Relaxed structures: Immm CsS(010) on P-1 Ca2V2O7(001)

2 cells of CsS(010) on 2 of Ca2V2O7(001), with [001] along [1-10]; the film is strained by +2.4% and −2.2% in the plane and −0.3% along its normal. The learned potential PET-MAD placed the film on the substrate, for up to three pairs of terminations. DFT then relaxed up to 6 Å on each side of the interface, with the rest of the substrate held and the rest of the film rigid, and the same atoms of each slab alone.

The interface (24 Ca, 20 Cs, 84 O, 20 S and 24 V atoms), relaxed in r2SCAN+rVV10:
172
Lattice="-5.8107 6.8643 0 -7.4866 -6.8643 0 0 0 50.4" pbc="T T F"
O -9.728 1.613 7.392
O -3.079 1.612 7.392
O -6.967 -5.046 7.919
O -6.13 1.818 7.919
O -9.128 -2.9 8.001
O -8.29 3.964 8.001
Ca -9.603 -0.601 8.23
O -7.346 -0.619 8.169
Ca -2.954 -0.601 8.23
O -0.697 -0.619 8.169
Ca -6.82 -2.84 8.571
V -9.213 2.631 8.586
V -2.564 2.631 8.586
Ca -5.982 4.024 8.571
V -7.412 -6.197 8.974
V -6.574 0.667 8.974
O -11.643 -0.338 9.204
O -4.994 -0.338 9.204
O -4.764 -3.603 9.428
O -3.926 3.261 9.428
O -8.23 1.524 9.602
O -1.582 1.524 9.602
O -9.583 -1.09 10.495
O -2.934 -1.09 10.495
O -6.997 -5.925 10.835
O -7.34 -2.836 10.775
O -6.159 0.939 10.835
O -6.502 4.028 10.775
V -11.323 -0.07 11.031
V -4.674 -0.07 11.031
V -8.626 -2.046 11.561
V -7.788 4.818 11.561
Ca -5.306 -3.579 11.723
O -10.358 1.102 11.741
O -3.709 1.102 11.741
Ca -4.468 3.286 11.723
O -11.794 -1.241 12.101
O -5.146 -1.241 12.101
Ca -8.092 1.322 12.099
Ca -1.443 1.322 12.099
O -9.59 -3.248 12.337
O -8.752 3.616 12.337
O -7.99 -1.013 12.728
O -1.341 -1.013 12.728
O -7.129 -5.415 13.698
O -6.291 1.449 13.698
O -5.547 -3.184 14.097
O -4.709 3.68 14.097
Ca -6.183 -0.895 14.282
O -9.168 1.684 14.284
O -2.519 1.684 14.284
Ca -5.345 5.969 14.282
Ca -9.798 -2.861 14.697
Ca -3.149 -2.861 14.697
O -10.576 -0.692 14.697
O -3.928 -0.692 14.697
V -6.504 -4.388 14.893
V -5.667 2.476 14.893
V -9.658 0.539 15.382
V -3.009 0.539 15.382
O -8.121 -0.496 15.533
O -1.473 -0.496 15.533
O -7.788 -3.621 15.71
O -6.95 3.243 15.71
O -11.319 1.535 15.966
O -4.67 1.535 15.966
O -6.04 -1.208 16.739
O -5.202 5.656 16.739
O -10.409 -2.916 16.996
O -3.76 -2.916 16.996
O -9.238 0.822 17.174
O -2.589 0.822 17.174
V -7.702 -0.212 17.324
V -1.053 -0.212 17.324
V -5.044 -2.149 17.813
V -4.206 4.715 17.813
O -7.621 -5.845 18.01
Ca -8.399 -3.676 18.009
O -6.783 1.019 18.01
Ca -7.561 3.188 18.009
O -8.191 -1.357 18.422
O -1.543 -1.357 18.422
Ca -11.176 1.222 18.424
Ca -4.528 1.222 18.424
O -6.001 -3.353 18.609
O -5.163 3.511 18.609
O -11.068 -1.122 19.008
O -4.42 -1.122 19.008
O -9.37 1.34 19.978
O -2.721 1.34 19.978
O -8.562 -3.308 20.363
O -7.8 3.585 20.373
O -6.428 -5.287 20.644
Ca -9.258 -1.005 20.592
Ca -2.604 -0.989 20.577
O -5.521 1.544 20.621
O -6.987 -0.807 20.93
Ca -5.401 3.895 20.917
Ca -6.175 -2.96 21.002
O -6.15 6.076 20.97
V -2.059 2.373 21.135
V -8.746 2.367 21.158
V -12.738 0.413 21.71
V -6.036 0.36 21.663
O -4.546 -0.692 21.857
O -11.183 -0.566 21.882
O -3.338 3.225 21.874
O -4.194 -3.776 22.037
O -7.742 1.391 22.169
O -8.631 -5.447 22.252
O -2.438 -1.262 23.096
O -9.062 -1.155 23.101
O -5.936 3.817 23.17
O -6.757 -2.894 23.29
O -5.75 0.548 23.5
O -12.44 0.57 23.561
V -10.833 -0.367 23.703
V -4.113 -0.407 23.676
Ca -3.882 3.119 24.04
V -7.252 4.47 24.049
V -8.12 -2.278 24.112
Ca -4.8 -3.716 24.392
Ca -7.852 0.866 24.352
O -3.374 0.944 24.401
O -10.074 0.892 24.555
O -9.061 -3.593 24.679
O -11.207 -1.592 24.733
Ca -1.143 0.89 24.666
O -8.16 3.168 24.718
O -4.501 -1.49 24.838
O -6.632 5.4 25.278
O -7.641 -1.27 25.372
S -5.216 -4.143 27.189
Cs -5.537 0.145 27.216
S -2.213 0.805 27.335
Cs -11.936 -0.466 27.351
Cs -8.541 -3.024 27.731
Cs -8.007 4.223 27.697
S -5.357 -2.746 28.759
S -1.186 0.583 29.157
S -10.858 -1.968 30.101
S -7.125 1.509 30.08
Cs -10.537 1.419 30.853
Cs -3.811 1.631 31.045
Cs -7.573 -1.748 31.251
Cs -6.645 4.775 31.292
S -10.883 -1.927 32.194
S -7.14 1.505 32.194
S -6.103 -3.648 33.743
S -2.359 -0.216 33.743
Cs -9.382 -3.777 34.796
Cs -5.639 -0.345 34.796
Cs -12.384 -0.084 34.797
Cs -8.64 3.348 34.797
S -6.106 -3.643 35.849
S -2.363 -0.211 35.849
S -10.88 -1.932 37.399
S -7.136 1.5 37.399
Cs -7.599 -1.775 38.402
Cs -10.416 1.343 38.405
Cs -3.856 1.657 38.402
Cs -6.673 4.776 38.405
S -10.879 -1.933 39.517
S -7.135 1.499 39.517
S -6.11 -3.656 40.885
S -2.367 -0.224 40.885
Cs -9.342 -3.869 42.077
Cs -5.598 -0.437 42.077
Cs -12.428 0.001 42.078
Cs -8.684 3.433 42.078
S -6.11 -3.648 43.006
S -2.367 -0.216 43.006

The strained slab of Immm CsS(010) alone (20 Cs and 20 S atoms), relaxed in r2SCAN+rVV10:
40
Lattice="-5.8107 6.8643 0 -7.4866 -6.8643 0 0 0 30.24" pbc="T T F"
S -6.08 -3.641 6.886
S -2.333 -0.212 6.885
Cs -9.315 -3.861 7.835
Cs -5.567 -0.429 7.842
Cs -12.396 0.011 7.842
Cs -8.658 3.443 7.846
S -6.083 -3.642 9.002
S -2.334 -0.209 9.002
S -10.848 -1.926 10.4
S -7.105 1.506 10.401
Cs -7.563 -1.769 11.515
Cs -10.393 1.352 11.507
Cs -3.818 1.662 11.515
Cs -6.649 4.783 11.507
S -10.85 -1.924 12.517
S -7.107 1.508 12.517
S -6.07 -3.645 14.066
S -2.327 -0.213 14.066
Cs -9.35 -3.773 15.119
Cs -5.606 -0.341 15.119
Cs -12.351 -0.081 15.12
Cs -8.607 3.351 15.12
S -6.073 -3.64 16.173
S -2.33 -0.208 16.173
S -10.847 -1.929 17.722
S -7.104 1.503 17.722
Cs -7.566 -1.772 18.725
Cs -10.383 1.347 18.728
Cs -3.823 1.661 18.725
Cs -6.64 4.779 18.728
S -10.846 -1.929 19.84
S -7.103 1.503 19.84
S -6.077 -3.652 21.208
S -2.334 -0.22 21.208
Cs -9.309 -3.866 22.401
Cs -5.566 -0.434 22.401
Cs -12.395 0.005 22.402
Cs -8.651 3.437 22.402
S -6.077 -3.645 23.329
S -2.334 -0.213 23.329

The interface (24 Ca, 20 Cs, 84 O, 20 S and 24 V atoms), relaxed in r2SCAN+rVV10:
172
Lattice="-5.8107 6.8643 0 -7.4866 -6.8643 0 0 0 50.4" pbc="T T F"
O -11.96 0.09 6.792
O -5.311 0.09 6.792
O -9.556 -1.366 7.474
O -2.907 -1.366 7.474
V -10.926 -0.208 7.979
V -4.278 -0.208 7.979
O -7.473 -3.318 8.233
O -6.635 3.547 8.233
O -10.235 1.297 8.542
O -3.586 1.297 8.542
V -8.599 -2.151 8.71
V -7.761 4.713 8.71
Ca -5.304 -3.464 8.971
Ca -4.466 3.4 8.971
O -11.756 -1.103 9.178
O -5.108 -1.103 9.178
Ca -8.079 1.491 9.286
Ca -1.43 1.491 9.286
O -9.685 -3.141 9.613
O -8.847 3.724 9.613
O -7.944 -0.941 9.702
O -1.296 -0.941 9.702
O -7.07 -5.336 10.76
O -6.232 1.528 10.76
O -5.54 -3.123 11.284
Ca -6.15 -0.823 11.276
O -4.702 3.742 11.284
Ca -5.312 6.041 11.276
O -9.16 1.696 11.383
O -2.511 1.696 11.383
O -10.566 -0.656 11.816
O -3.917 -0.656 11.816
Ca -9.816 -2.834 11.892
Ca -3.167 -2.834 11.892
V -6.488 -4.357 12.021
V -5.65 2.507 12.021
V -9.634 0.553 12.484
V -2.985 0.553 12.484
O -8.104 -0.47 12.628
O -1.455 -0.47 12.628
O -7.788 -3.621 12.823
O -6.95 3.243 12.823
O -11.319 1.535 13.08
O -4.67 1.535 13.08
O -6.04 -1.208 13.853
O -5.202 5.656 13.853
O -10.409 -2.916 14.109
O -3.76 -2.916 14.109
O -9.238 0.822 14.287
O -2.589 0.822 14.287
V -7.702 -0.212 14.438
V -1.053 -0.212 14.438
V -5.044 -2.149 14.926
V -4.206 4.715 14.926
O -7.621 -5.845 15.123
Ca -8.399 -3.676 15.122
O -6.783 1.019 15.123
Ca -7.561 3.188 15.122
O -8.191 -1.357 15.536
O -1.543 -1.357 15.536
Ca -11.176 1.222 15.537
Ca -4.528 1.222 15.537
O -6.001 -3.353 15.722
O -5.163 3.511 15.722
O -11.068 -1.122 16.121
O -4.42 -1.122 16.121
O -9.37 1.34 17.092
O -2.721 1.34 17.092
O -8.626 -3.293 17.491
O -7.788 3.571 17.491
O -6.436 -5.29 17.677
Ca -9.262 -1.004 17.676
Ca -2.613 -1.004 17.676
O -5.598 1.575 17.677
Ca -6.228 -2.97 18.091
O -7.006 -0.801 18.09
Ca -5.39 3.894 18.091
O -6.168 6.063 18.09
V -8.745 2.367 18.287
V -2.096 2.367 18.287
V -12.736 0.43 18.775
V -6.087 0.43 18.775
O -11.2 -0.605 18.926
O -4.551 -0.605 18.926
O -4.218 -3.73 19.104
O -3.38 3.134 19.104
O -8.587 -5.439 19.36
O -7.749 1.426 19.36
O -9.119 -1.317 20.133
O -2.47 -1.317 20.133
O -6.863 -3.007 20.364
O -5.979 3.878 20.372
O -5.705 0.64 20.573
O -12.354 0.656 20.574
V -10.797 -0.33 20.72
V -4.139 -0.336 20.716
V -8.142 -2.281 21.206
V -7.302 4.57 21.186
Ca -4.923 -3.817 21.393
O -9.901 0.909 21.388
O -3.265 0.919 21.392
Ca -4.065 3.081 21.449
Ca -1.031 0.999 21.838
Ca -7.646 1.07 21.787
O -8.312 3.321 21.824
O -4.574 -1.467 21.851
O -11.225 -1.437 21.882
O -9.102 -3.512 21.961
O -7.489 -1.292 22.426
O -6.766 5.495 22.492
O -5.732 1.634 23.093
O -6.709 -5.446 23.158
O -5.01 -3.337 23.764
Ca -5.609 -1.039 23.933
O -4.111 3.654 23.865
O -8.565 1.392 23.963
Ca -11.798 -0.805 24.098
O -2.006 1.256 24.091
Ca -8.512 3.692 24.06
Ca -9.264 -3.265 24.268
V -6.087 -4.531 24.453
V -5.254 2.51 24.456
O -9.626 -1.08 24.732
O -3.388 -1.153 24.805
O -6.557 3.295 25.121
V -8.673 0.268 25.216
O -7.301 -3.721 25.326
V -2.894 0.423 25.26
O -11.14 1.138 25.368
O -7.152 -0.342 25.498
O -4.471 1.272 25.495
O -2.11 0.395 26.713
S -4.159 4.515 26.955
S -9.208 1.27 27.282
Cs -7.51 4.421 27.822
Cs -6.822 -5.945 27.863
Cs -8.397 -2.162 27.927
Cs -4.551 1.446 28.358
S -7.876 1.065 28.859
S -4.215 4.739 29.058
S -7.05 -4.011 30.647
S -3.166 -0.677 30.644
Cs -9.528 2.893 31.558
Cs -6.536 -0.764 31.659
Cs -2.801 2.681 31.72
Cs -5.727 6.395 31.719
S -6.991 -4.047 32.752
S -3.248 -0.615 32.752
S -8.022 1.096 34.301
S -4.278 4.528 34.301
Cs -8.492 -2.205 35.356
Cs -11.301 0.967 35.354
Cs -4.749 1.228 35.356
Cs -7.558 4.399 35.354
S -8.025 1.101 36.408
S -4.282 4.533 36.408
S -6.988 -4.053 37.957
S -3.245 -0.62 37.957
Cs -6.524 -0.777 38.964
Cs -2.781 2.655 38.964
Cs -9.518 2.969 38.96
Cs -5.775 6.401 38.96
S -6.987 -4.053 40.075
S -3.244 -0.621 40.075
S -8.029 1.088 41.444
S -4.286 4.521 41.444
Cs -8.536 -2.119 42.637
Cs -11.261 0.875 42.636
Cs -4.793 1.313 42.637
Cs -7.517 4.307 42.636
S -8.029 1.096 43.564
S -4.286 4.528 43.564
